Relaxed crystal structures

TaCoC (Pnma), relaxed in r2SCAN:
{"group": "Pnma", "cell": {"a": 5.868, "b": 3.162, "c": 6.61}, "sites": [["Ta", "4c", 0.0327, 0.25, 0.1826], ["Co", "4c", 0.152, 0.25, 0.5497], ["C", "4c", 0.2422, 0.25, 0.8695]]}
